Relaxed surfaces of SrBiPb2 (Cmcm)

Miller indices refer to the conventional cell with roughly a = 4.8 Å, b = 23.7 Å, c = 4.7 Å. A slab's termination, or an adsorbate's site, needn't be the most stable one. Unless it was free, the lattice is the bulk crystal's, which may come from another functional.

A (061) slab (8 Bi, 16 Pb and 8 Sr atoms), relaxed in r2SCAN+rVV10 with the first 12 atoms held:
32
Lattice="4.8756 0 0 2.4378 18.0355 0 0 0 29.1325" pbc="T T F"
Pb 2.438 1.213 12.494
Sr 2.438 10.226 12.489
Pb 4.876 5.238 13.659
Sr 2.438 14.26 13.664
Pb 2.438 17.875 14.359
Bi 4.876 8.937 14.451
Bi 4.876 12.145 14.682
Pb 2.438 3.208 14.773
Sr 2.438 6.822 15.469
Pb 4.876 15.844 15.474
Pb 4.876 1.834 16.638
Sr 2.438 10.856 16.643
Bi 4.876 16.158 8.655
Pb 4.867 10.348 9.142
Pb 2.432 8.213 9.26
Sr 2.438 13.855 9.393
Sr 2.438 17.937 10.199
Pb 4.873 3.118 11.438
Pb 4.873 7.865 11.357
Bi 4.876 12.496 11.399
Pb 2.439 5.511 11.468
Bi 4.872 15.902 11.695
Bi 4.879 5.181 17.437
Bi 4.875 8.586 17.734
Pb 2.436 15.571 17.665
Pb 4.879 17.964 17.695
Pb 4.878 13.217 17.775
Sr 2.438 3.145 18.934
Sr 2.437 7.227 19.739
Pb 2.443 12.869 19.872
Pb 4.884 10.734 19.991
Bi 4.875 4.924 20.477

A (021) slab (6 Bi, 12 Pb and 6 Sr atoms), relaxed in r2SCAN+rVV10:
24
Lattice="4.8756 0 0 2.4378 12.7108 0 0 0 26.8694" pbc="T T F"
Bi 2.438 7.554 7.496
Sr 4.876 9.747 8.253
Pb 2.438 0.564 8.675
Pb 2.438 3.513 9.072
Sr 4.876 5.859 9.268
Pb 2.438 11.693 9.895
Bi 2.438 8.314 10.422
Pb 4.876 2.122 10.759
Bi 2.438 5.382 11.819
Pb 4.876 11.985 12.041
Sr 4.876 8.184 12.826
Pb 2.438 2.033 13.334
Pb 2.438 10.509 13.535
Sr 4.876 4.358 14.044
Pb 4.876 0.557 14.828
Bi 2.438 7.16 15.051
Pb 4.876 10.419 16.111
Bi 2.438 4.228 16.448
Pb 2.438 0.849 16.975
Sr 4.876 6.682 17.602
Pb 2.438 9.029 17.798
Pb 2.438 11.978 18.195
Sr 4.876 2.795 18.616
Bi 2.438 4.988 19.373

A (131) slab (8 Bi, 16 Pb and 8 Sr atoms), relaxed in r2SCAN+rVV10 with the first 16 atoms held:
32
Lattice="6.651 0 0 1.2898 12.8781 0 0 0 25.939" pbc="T T F"
Pb 1.266 1.61 10.759
Pb 4.592 2.07 10.951
Bi 7.669 11.051 11.117
Sr 4.343 11.629 11.359
Sr 2.805 7.723 11.521
Bi 6.13 8.301 11.763
Pb 1.266 4.404 11.929
Pb 4.592 4.864 12.121
Pb 4.841 0.329 13.818
Pb 1.515 0.789 14.01
Bi 4.592 9.77 14.176
Sr 1.266 10.348 14.418
Sr 6.379 6.442 14.58
Bi 3.053 7.02 14.822
Pb 4.841 3.123 14.988
Pb 1.515 3.583 15.18
Bi 4.175 11.849 7.647
Pb 3.158 2.19 8.092
Sr 7.522 12.707 8.167
Pb 6.491 3.197 8.282
Sr 5.691 8.886 8.469
Bi 2.355 9.543 8.632
Pb 3.989 5.195 9.06
Pb 0.691 5.97 9.231
Pb 3.38 12.1 16.708
Pb 6.733 12.876 16.879
Bi 1.716 8.527 17.307
Sr 5.032 9.184 17.47
Pb 2.941 1.996 17.657
Pb 6.275 3.003 17.847
Sr 3.2 5.364 17.772
Bi 6.547 6.222 18.292
